Relaxed structures from a DFT study of these cases, among others:
- the reaction YCl* + F* + HCl(g) → YCl2* + HF(g) at a top Y atom (originally bonded to 8 F) on YF3(010)
- the reaction YCl2* + F* → Y vacancy + YFCl2(g) at a top Y atom (originally bonded to 8 F) on YF3(010)
- the reaction Y* + 3 F* → Y vacancy + YF3(g) at a top Y atom (originally bonded to 8 F) on YF3(010)
- the etch reaction YF3(s) + 2 HCl(g) → YFCl2(g) + 2 HF(g) of bulk YF3 (Pnma)
- a top Y atom (originally bonded to 8 F) carrying 1 Cl (the surface has 1 F fewer) on YF3(010)
- the reaction Y* + 3 F* + 2 SiCl4(g) → Y vacancy + YFCl2(g) + 2 SiFCl3(g) at a top Y atom (originally bonded to 8 F) on YF3(010)
- a top Y atom (originally bonded to 8 F) carrying 2 Cl (the surface has 2 F fewer) on YF3(010)
- the reaction YCl* + F* + SiCl4(g) → YCl2* + SiFCl3(g) at a top Y atom (originally bonded to 8 F) on YF3(010)

They can include metastable forms and reference structures, such as a clean host or a free molecule. Learned potentials proposed many of the starting structures, and made any amorphous part.

A slab (2 Cl, 106 F and 36 Y atoms), relaxed in r2SCAN+rVV10 with the first 36 atoms held:
144
Lattice="13.0249 0 0 4.3416 12.7437 0 0 0 30" pbc="T T F"
F 1.567 1.014 6
F 5.909 1.014 6
F 10.25 1.014 6
F 4.946 4.2 6
F 9.287 4.2 6
F 13.629 4.2 6
F 5.909 7.386 6
F 10.25 7.386 6
F 14.592 7.386 6
F 4.946 10.572 6
F 9.287 10.572 6
F 13.629 10.572 6
F 3.89 0.137 7.216
F 8.231 0.137 7.216
F 12.573 0.137 7.216
F 2.623 3.323 7.216
F 6.965 3.323 7.216
F 11.306 3.323 7.216
F 3.889 6.509 7.216
F 8.231 6.509 7.216
F 12.573 6.509 7.216
F 6.965 9.695 7.216
F 11.306 9.695 7.216
F 15.648 9.695 7.216
Y 4.694 2.387 7.258
Y 9.035 2.386 7.258
Y 13.377 2.387 7.258
Y 6.161 5.572 7.258
Y 10.502 5.572 7.258
Y 14.844 5.572 7.258
Y 4.694 8.758 7.258
Y 9.035 8.758 7.258
Y 13.377 8.758 7.258
Y 6.161 11.944 7.258
Y 10.502 11.944 7.258
Y 14.844 11.944 7.258
F 1.623 1.062 8.571
F 5.96 1.061 8.57
F 10.299 1.056 8.569
F 4.896 4.245 8.573
F 9.239 4.245 8.576
F 13.58 4.242 8.575
F 5.96 7.425 8.574
F 10.301 7.425 8.578
F 14.64 7.428 8.573
F 4.899 10.612 8.571
F 9.234 10.613 8.57
F 13.57 10.614 8.571
F 3.824 2.149 9.4
F 8.16 2.149 9.391
F 12.499 2.141 9.383
F 2.696 5.333 9.392
F 7.038 5.329 9.399
F 11.384 5.326 9.394
F 3.823 8.513 9.386
F 8.16 8.51 9.386
F 12.497 8.505 9.395
F 7.036 11.703 9.383
F 11.364 11.698 9.39
F 15.719 11.694 9.381
Y 2.463 0.835 10.684
Y 6.799 0.84 10.681
Y 11.138 0.818 10.678
F 1.79 3.049 10.688
F 10.479 3.035 10.694
F 6.135 3.058 10.692
Y 4.055 4.028 10.689
Y 8.403 4.023 10.695
Y 12.741 4.005 10.69
F 4.718 6.235 10.696
F 9.068 6.235 10.693
F 13.402 6.222 10.711
Y 2.458 7.216 10.683
Y 6.804 7.204 10.688
Y 11.142 7.194 10.704
F 6.151 9.417 10.688
F 10.472 9.41 10.696
F 14.818 9.419 10.672
Y 4.057 10.39 10.683
Y 8.388 10.39 10.674
Y 12.725 10.387 10.684
F 4.723 12.598 10.674
F 9.049 12.618 10.686
F 13.394 12.597 10.669
F 8.164 2.144 11.973
F 12.521 2.102 11.953
F 3.795 2.173 12
F 2.666 5.326 11.975
F 7.048 5.34 11.993
F 11.365 5.286 11.964
F 3.843 8.514 11.965
F 8.199 8.494 11.969
F 12.495 8.507 11.972
F 7.023 11.694 11.962
F 11.362 11.718 11.969
F 15.716 11.68 11.966
F 1.629 1.038 12.8
F 10.281 1.012 12.78
F 5.949 1.096 12.791
F 4.888 4.272 12.812
F 9.218 4.258 12.82
F 5.985 7.432 12.811
F 14.686 7.488 12.794
F 4.897 10.609 12.799
F 9.199 10.638 12.78
F 13.568 10.598 12.79
F 13.558 4.194 12.869
F 10.336 7.378 12.892
F 11.257 3.209 14.018
F 12.653 6.491 13.961
F 12.567 0.104 14.134
F 3.889 0.16 14.132
Y 13.339 2.293 14.101
Y 4.672 2.421 14.125
Y 9.023 2.356 14.103
Y 10.617 5.457 14.135
Y 6.206 5.584 14.131
Y 14.853 5.619 14.087
F 3.885 6.528 14.144
Y 13.314 8.748 14.126
Y 4.681 8.753 14.113
Y 9.037 8.783 14.095
F 6.973 9.679 14.129
F 11.268 9.767 14.06
Y 6.188 11.911 14.109
Y 14.83 11.914 14.107
Y 10.474 11.977 14.096
F 8.209 0.134 14.154
F 6.969 3.339 14.161
F 2.561 3.355 14.234
F 15.652 9.711 14.17
F 8.298 6.54 14.251
F 9.251 10.608 15.341
F 1.563 0.965 15.362
F 10.253 0.985 15.354
F 5.891 1.051 15.363
F 9.347 4.139 15.376
F 4.954 4.232 15.371
F 5.902 7.389 15.374
F 14.565 7.406 15.357
F 4.973 10.555 15.372
F 13.591 10.562 15.361
Cl 13.28 4.298 15.939
Cl 10.6 7.487 15.952

A slab (2 Cl, 106 F and 36 Y atoms), relaxed in r2SCAN+rVV10 with the first 36 atoms held:
144
Lattice="13.0249 0 0 4.3416 12.7437 0 0 0 30" pbc="T T F"
F 1.567 1.014 6
F 5.909 1.014 6
F 10.25 1.014 6
F 4.946 4.2 6
F 9.287 4.2 6
F 13.629 4.2 6
F 5.909 7.386 6
F 10.25 7.386 6
F 14.592 7.386 6
F 4.946 10.572 6
F 9.287 10.572 6
F 13.629 10.572 6
F 3.89 0.137 7.216
F 8.231 0.137 7.216
F 12.573 0.137 7.216
F 2.623 3.323 7.216
F 6.965 3.323 7.216
F 11.306 3.323 7.216
F 3.889 6.509 7.216
F 8.231 6.509 7.216
F 12.573 6.509 7.216
F 6.965 9.695 7.216
F 11.306 9.695 7.216
F 15.648 9.695 7.216
Y 4.694 2.387 7.258
Y 9.035 2.386 7.258
Y 13.377 2.387 7.258
Y 6.161 5.572 7.258
Y 10.502 5.572 7.258
Y 14.844 5.572 7.258
Y 4.694 8.758 7.258
Y 9.035 8.758 7.258
Y 13.377 8.758 7.258
Y 6.161 11.944 7.258
Y 10.502 11.944 7.258
Y 14.844 11.944 7.258
F 1.622 1.063 8.57
F 5.962 1.059 8.566
F 10.301 1.056 8.573
F 4.898 4.247 8.573
F 9.237 4.244 8.578
F 13.578 4.242 8.57
F 5.962 7.424 8.573
F 10.3 7.427 8.575
F 14.638 7.427 8.576
F 4.897 10.611 8.572
F 9.23 10.615 8.568
F 13.576 10.612 8.572
F 8.158 2.147 9.386
F 12.499 2.139 9.392
F 3.828 2.151 9.395
F 2.692 5.334 9.396
F 7.044 5.325 9.404
F 11.381 5.328 9.387
F 3.822 8.51 9.39
F 8.16 8.508 9.386
F 12.498 8.511 9.391
F 7.025 11.704 9.384
F 11.371 11.694 9.383
F 15.723 11.696 9.385
Y 2.461 0.845 10.685
Y 6.8 0.83 10.669
Y 11.143 0.819 10.687
F 1.791 3.048 10.674
F 10.468 3.038 10.695
F 6.147 3.058 10.701
Y 4.06 4.035 10.691
Y 8.402 4.012 10.701
Y 12.736 4.008 10.68
F 4.727 6.236 10.687
F 9.073 6.228 10.707
F 13.388 6.227 10.706
Y 6.806 7.198 10.69
Y 11.146 7.201 10.688
Y 15.478 7.213 10.695
F 6.148 9.416 10.691
F 10.47 9.412 10.693
F 14.824 9.418 10.676
Y 4.057 10.386 10.684
Y 8.379 10.395 10.667
Y 12.734 10.385 10.691
F 4.713 12.61 10.686
F 9.046 12.612 10.672
F 13.404 12.592 10.673
F 8.183 2.111 11.957
F 12.479 2.137 11.989
F 3.815 2.173 11.981
F 2.685 5.339 11.979
F 7.075 5.333 12.003
F 11.33 5.284 11.956
F 3.84 8.506 11.974
F 8.192 8.504 11.965
F 12.504 8.499 11.969
F 7.012 11.711 11.965
F 11.37 11.708 11.959
F 15.716 11.676 11.97
F 10.303 1.012 12.805
F 1.615 1.076 12.797
F 5.947 1.065 12.767
F 13.58 4.209 12.787
F 4.893 4.3 12.81
F 5.986 7.407 12.813
F 14.661 7.465 12.815
F 4.887 10.609 12.8
F 13.584 10.575 12.8
F 9.188 10.656 12.767
F 9.205 4.208 12.898
F 10.361 7.427 12.867
F 6.927 3.261 14.045
F 12.626 6.414 14.001
F 11.267 9.79 14.033
F 8.212 0.103 14.133
F 12.579 0.116 14.14
F 3.878 0.172 14.14
Y 8.982 2.273 14.108
Y 4.701 2.418 14.101
Y 13.36 2.38 14.121
Y 10.57 5.529 14.095
Y 14.848 5.574 14.106
Y 4.702 8.741 14.117
Y 13.295 8.722 14.141
Y 9.03 8.819 14.08
F 6.967 9.7 14.12
Y 14.865 11.877 14.114
Y 6.154 11.951 14.106
Y 10.469 11.974 14.087
F 2.632 3.343 14.18
F 11.249 3.308 14.193
Y 6.245 5.562 14.151
F 3.883 6.533 14.194
F 8.341 6.592 14.175
F 15.665 9.677 14.19
F 5.921 1.041 15.349
F 9.25 10.619 15.342
F 10.24 0.938 15.36
F 1.551 1.017 15.369
F 5.007 4.213 15.378
F 13.595 4.199 15.35
F 5.957 7.383 15.365
F 14.509 7.356 15.383
F 13.601 10.535 15.363
F 4.969 10.563 15.369
Cl 10.65 7.558 15.919
Cl 9.038 4.235 15.975

A slab (2 Cl, 106 F and 36 Y atoms), relaxed in r2SCAN+rVV10 with the first 36 atoms held:
144
Lattice="13.0249 0 0 4.3416 12.7437 0 0 0 30" pbc="T T F"
F 1.567 1.014 6
F 5.909 1.014 6
F 10.25 1.014 6
F 4.946 4.2 6
F 9.287 4.2 6
F 13.629 4.2 6
F 5.909 7.386 6
F 10.25 7.386 6
F 14.592 7.386 6
F 4.946 10.572 6
F 9.287 10.572 6
F 13.629 10.572 6
F 3.89 0.137 7.216
F 8.231 0.137 7.216
F 12.573 0.137 7.216
F 2.623 3.323 7.216
F 6.965 3.323 7.216
F 11.306 3.323 7.216
F 3.889 6.509 7.216
F 8.231 6.509 7.216
F 12.573 6.509 7.216
F 6.965 9.695 7.216
F 11.306 9.695 7.216
F 15.648 9.695 7.216
Y 4.694 2.387 7.258
Y 9.035 2.386 7.258
Y 13.377 2.387 7.258
Y 6.161 5.572 7.258
Y 10.502 5.572 7.258
Y 14.844 5.572 7.258
Y 4.694 8.758 7.258
Y 9.035 8.758 7.258
Y 13.377 8.758 7.258
Y 6.161 11.944 7.258
Y 10.502 11.944 7.258
Y 14.844 11.944 7.258
F 1.623 1.058 8.565
F 5.975 1.066 8.562
F 10.293 1.053 8.568
F 4.898 4.247 8.568
F 13.575 4.245 8.565
F 9.231 4.253 8.582
F 5.96 7.423 8.583
F 10.297 7.427 8.584
F 14.634 7.43 8.574
F 4.899 10.608 8.571
F 9.24 10.607 8.572
F 13.57 10.612 8.574
F 3.835 2.134 9.379
F 12.487 2.129 9.363
F 8.168 2.166 9.405
F 2.702 5.342 9.378
F 7.035 5.339 9.432
F 11.374 5.33 9.388
F 3.821 8.507 9.387
F 8.161 8.509 9.406
F 12.487 8.51 9.404
F 7.04 11.695 9.373
F 11.366 11.697 9.391
F 15.718 11.691 9.38
F 1.798 3.032 10.631
Y 2.459 0.825 10.67
Y 11.134 0.814 10.679
Y 6.808 0.856 10.667
F 10.471 3.036 10.701
F 6.136 3.073 10.689
Y 4.038 4.013 10.663
Y 8.401 4.044 10.726
Y 12.729 3.988 10.659
F 4.728 6.227 10.728
F 9.056 6.25 10.721
F 13.389 6.221 10.697
Y 6.802 7.214 10.722
Y 11.143 7.188 10.712
Y 15.472 7.216 10.69
F 6.153 9.415 10.697
F 10.472 9.414 10.732
F 14.817 9.421 10.67
Y 4.056 10.387 10.678
Y 8.391 10.399 10.673
Y 12.727 10.386 10.697
F 4.726 12.583 10.66
F 9.057 12.62 10.669
F 13.397 12.605 10.665
F 12.533 2.07 11.924
F 2.656 5.308 11.939
F 11.351 5.263 11.945
F 3.792 2.142 11.968
F 8.156 2.177 11.995
F 3.843 8.517 11.962
F 8.217 8.532 12.014
F 12.486 8.486 11.989
F 7.018 11.692 11.952
F 15.724 11.681 11.97
F 11.387 11.759 11.962
F 7.045 5.368 12.068
F 13.594 4.149 12.734
F 1.64 1.027 12.789
F 10.273 1.021 12.782
F 5.959 1.125 12.781
F 4.852 4.209 12.787
F 14.69 7.491 12.794
F 4.908 10.602 12.799
F 13.583 10.589 12.789
F 9.199 10.738 12.773
F 9.234 4.286 12.889
F 10.31 7.325 12.934
F 6 7.473 12.873
F 12.72 6.377 13.85
F 11.287 9.86 13.925
F 11.336 3.202 13.974
Y 14.812 5.543 14.049
F 3.835 6.467 14.027
F 12.58 0.103 14.133
F 3.897 0.165 14.146
Y 13.383 2.319 14.08
Y 4.64 2.377 14.113
Y 9.026 2.372 14.128
Y 5.971 5.569 14.147
Y 4.629 8.772 14.12
Y 9.167 8.926 14.085
Y 6.184 11.914 14.109
Y 14.834 11.919 14.105
Y 10.525 12.036 14.086
F 8.233 0.164 14.16
F 2.559 3.295 14.175
F 6.949 3.392 14.228
Y 10.745 5.402 14.153
Y 13.3 8.718 14.16
F 7.059 9.745 14.198
F 15.629 9.705 14.199
Cl 8.315 6.532 15.036
F 13.46 4.21 15.278
F 14.556 7.319 15.346
F 13.569 10.571 15.349
F 1.576 0.977 15.367
F 10.271 0.988 15.355
F 5.911 1.078 15.367
F 4.796 4.186 15.378
F 4.96 10.565 15.366
F 9.383 10.672 15.386
F 9.588 4.002 15.467
F 5.602 7.37 15.453
Cl 11.166 7.696 15.841

A molecule (2 Cl, 1 F and 1 Y atoms), relaxed in r2SCAN+rVV10:
4
pbc="F F F"
Y 0.003 -0.041 -0.087
F 0.107 -0.916 -1.844
Cl -1.619 -0.885 1.551
Cl 1.509 1.841 0.38
